Relaxed crystal structures

Ba6Y2Ti4O17 (P63/mmc), relaxed in r2SCAN:
{"group": "P6_3/mmc", "cell": {"a": 5.934, "c": 29.719}, "sites": [["Ba", "2a", 0, 0, 0], ["Ba", "2b", 0, 0, 0.25], ["Ba", "4f", "1/3", "2/3", 0.0897], ["Ba", "4f", "1/3", "2/3", 0.6843], ["Y", "4e", 0, 0, 0.1268], ["Ti", "4f", "1/3", "2/3", 0.2039], ["Ti", "4f", "1/3", "2/3", 0.5543], ["O", "4f", "1/3", "2/3", 0.005], ["O", "6h", 0.4819, 0.9638, 0.25], ["O", "12k", 0.1681, 0.3362, 0.5772], ["O", "12k", 0.1757, 0.3514, 0.1698]]}

Ba2TiO4 (P6222), relaxed in r2SCAN:
{"group": "P6_222", "cell": {"a": 6.702, "c": 10.67}, "sites": [["Ti", "3c", 0.5, 0, 0], ["Ba", "6i", 0.1919, 0.3838, 0], ["O", "12k", 0.7601, 0.1908, 0.0874]]}

Ba3TiO5 (R3c), relaxed in r2SCAN:
{"group": "R3c", "cell": {"a": 7.818, "c": 18.844}, "sites": [["Ba", "18b", 0.5635, 0.0052, 0.25], ["Ti", "6a", 0, 0, 0.2515], ["O", "6a", 0, 0, 0.014], ["O", "6a", 0, 0, 0.3467], ["O", "18b", 0.2262, 1.0106, 0.2214]]}

Ba3TiO4(O2) (R3c), relaxed in r2SCAN:
{"group": "R3c", "cell": {"a": 8.057, "c": 18.496}, "sites": [["Ba", "18b", 0.5882, 0.0131, 0.25], ["Ti", "6a", 0, 0, 0.2519], ["O", "6a", 0, 0, 0.0865], ["O", "6a", 0, 0, 1.0063], ["O", "6a", 0, 0, 0.3495], ["O", "18b", 0.2184, -0.0042, 0.2273]]}

Y2O2(O2) (P3121), relaxed in r2SCAN:
{"group": "P3_121", "cell": {"a": 3.8, "c": 18.472}, "sites": [["Y", "6c", 0.2132, 0.5489, 0.4234], ["O", "6c", 0.5438, 0.2103, 0.4518], ["O", "6c", 0.8438, 0.8103, 0.3549]]}

Y2O2(O2) (P3121), relaxed in B3LYP:
{"group": "P3_121", "cell": {"a": 3.824, "c": 18.675}, "sites": [["Y", "6c", 0.2164, 0.5532, 0.4236], ["O", "6c", 0.5458, 0.2121, 0.4521], ["O", "6c", 0.8443, 0.809, 0.3537]]}

Y2(O2)3 (R-3c), relaxed in r2SCAN:
{"group": "R-3c", "cell": {"a": 5.73, "c": 19.416}, "sites": [["Y", "12c", 0, 0, 0.3701], ["O", "36f", 0.3306, 0.0697, 0.2837]]}

Y2O2(O2) (P31m), relaxed in r2SCAN:
{"group": "P31m", "cell": {"a": 6.57, "c": 6.249}, "sites": [["Y", "1a", 0, 0, 0], ["Y", "2b", "1/3", "2/3", 0.0257], ["Y", "3c", 0.3251, 0, 0.4743], ["O", "1a", 0, 0, 0.3715], ["O", "2b", "1/3", "2/3", 0.3945], ["O", "3c", 0.3223, 0, 0.1066], ["O", "3c", 0.5509, 0, 0.7976], ["O", "3c", 0.7517, 0, 0.6919]]}

Y2O2(O2) (P21/c), relaxed in r2SCAN:
{"group": "P2_1/c", "cell": {"a": 5.776, "b": 5.456, "c": 5.503, "beta": 89.06}, "sites": [["Y", "4e", 0.3099, 0.484, 0.2626], ["O", "4e", 0.5214, 0.2477, 0.4972], ["O", "4e", 0.0419, 0.1012, 0.0821]]}

Y2O2(O2) (P21/c), relaxed in r2SCAN:
{"group": "P2_1/c", "cell": {"a": 6.225, "b": 3.9, "c": 6.411, "beta": 87.01}, "sites": [["Y", "4e", 0.2719, 0.0171, 0.3406], ["O", "4e", 0.3588, -0.0252, 0.6793], ["O", "4e", 0.046, 0.1428, 0.0586]]}
